Relaxed crystal structures

LaBiV2O8 (I-4m2), relaxed in r2SCAN+rVV10:
{"group": "I-4m2", "cell": {"a": 7.356, "c": 6.487}, "sites": [["La", "2a", 0, 0, 0], ["Bi", "2c", 0, 0.5, 0.25], ["V", "2b", 0, 0, 0.5], ["V", "2d", 0, 0.5, 0.75], ["O", "8i", 0.1811, 0, 0.6656], ["O", "8i", 0.3225, 0, 0.0797]]}

CsBiMo2O8 (P-3), relaxed in r2SCAN+rVV10:
{"group": "P-3", "cell": {"a": 5.742, "c": 8.348}, "sites": [["Bi", "1a", 0, 0, 0], ["Cs", "1b", 0, 0, 0.5], ["Mo", "2d", "1/3", "2/3", 0.2398], ["O", "2d", "1/3", "2/3", 0.4461], ["O", "6g", 0.2744, 0.3468, 0.1723]]}

YBiV2O8 (I-4), relaxed in r2SCAN+rVV10:
{"group": "I-4", "cell": {"a": 5.061, "c": 11.365}, "sites": [["V", "2a", 0, 0, 0], ["V", "2c", 0, 0.5, 0.25], ["Bi", "2b", 0, 0, 0.5], ["Y", "2d", 0, 0.5, 0.75], ["O", "8g", 0.2515, 0.137, 0.0819], ["O", "8g", 0.8521, 0.7511, 0.328]]}

CsBi(SO4)2 (P321), relaxed in r2SCAN+rVV10:
{"group": "P321", "cell": {"a": 5.049, "c": 9.055}, "sites": [["Bi", "1a", 0, 0, 0], ["Cs", "1b", 0, 0, 0.5], ["S", "2d", "1/3", "2/3", 0.2228], ["O", "2d", "1/3", "2/3", 0.383], ["O", "6g", 0.3243, 0.3848, 0.1653]]}

LiBiMo2O8 (I-4), relaxed in r2SCAN+rVV10:
{"group": "I-4", "cell": {"a": 5.186, "c": 11.184}, "sites": [["Mo", "2a", 0, 0, 0], ["Mo", "2c", 0, 0.5, 0.25], ["Bi", "2b", 0, 0, 0.5], ["Li", "2d", 0, 0.5, 0.75], ["O", "8g", 0.2451, 0.1529, 0.0861], ["O", "8g", 0.8422, 0.7397, 0.3369]]}

LuBiV2O8 (I-4m2), relaxed in r2SCAN+rVV10:
{"group": "I-4m2", "cell": {"a": 7.135, "c": 6.315}, "sites": [["Lu", "2a", 0, 0, 0], ["Bi", "2c", 0, 0.5, 0.25], ["V", "2b", 0, 0, 0.5], ["V", "2d", 0, 0.5, 0.75], ["O", "8i", 0.1797, 0, 0.6781], ["O", "8i", 0.3113, 0, 0.0823]]}

LuBi(PO4)2 (I-4m2), relaxed in r2SCAN+rVV10:
{"group": "I-4m2", "cell": {"a": 6.935, "c": 6.064}, "sites": [["Lu", "2a", 0, 0, 0], ["Bi", "2c", 0, 0.5, 0.25], ["P", "2b", 0, 0, 0.5], ["P", "2d", 0, 0.5, 0.75], ["O", "8i", 0.17, 0, 0.6633], ["O", "8i", 0.3218, 0, 0.0965]]}

BiScV2O8 (I-4m2), relaxed in r2SCAN+rVV10:
{"group": "I-4m2", "cell": {"a": 7.038, "c": 6.249}, "sites": [["Sc", "2a", 0, 0, 0], ["Bi", "2c", 0, 0.5, 0.25], ["V", "2b", 0, 0, 0.5], ["V", "2d", 0, 0.5, 0.75], ["O", "8i", 0.1787, 0, 0.6835], ["O", "8i", 0.3061, 0, 0.0834]]}

LiBiMo2O8 (I-4m2), relaxed in r2SCAN:
{"group": "I-4m2", "cell": {"a": 7.32, "c": 6.591}, "sites": [["Li", "2a", 0, 0, 0], ["Bi", "2c", 0, 0.5, 0.25], ["Mo", "2b", 0, 0, 0.5], ["Mo", "2d", 0, 0.5, 0.75], ["O", "8i", 0.1922, 0, 0.6603], ["O", "8i", 0.3109, 0, 0.0813]]}

BiCuMo2O8 (I-4), relaxed in r2SCAN:
{"group": "I-4", "cell": {"a": 5.194, "c": 11.153}, "sites": [["Mo", "2a", 0, 0, 0], ["Mo", "2c", 0, 0.5, 0.25], ["Bi", "2b", 0, 0, 0.5], ["Cu", "2d", 0, 0.5, 0.75], ["O", "8g", 0.2469, 0.1516, 0.0869], ["O", "8g", 0.8395, 0.7407, 0.3363]]}

BiCuMo2O8 (I-4), relaxed in r2SCAN+rVV10:
{"group": "I-4", "cell": {"a": 5.168, "c": 11.062}, "sites": [["Mo", "2a", 0, 0, 0], ["Mo", "2c", 0, 0.5, 0.25], ["Bi", "2b", 0, 0, 0.5], ["Cu", "2d", 0, 0.5, 0.75], ["O", "8g", 0.2472, 0.1532, 0.0881], ["O", "8g", 0.8359, 0.7409, 0.3367]]}
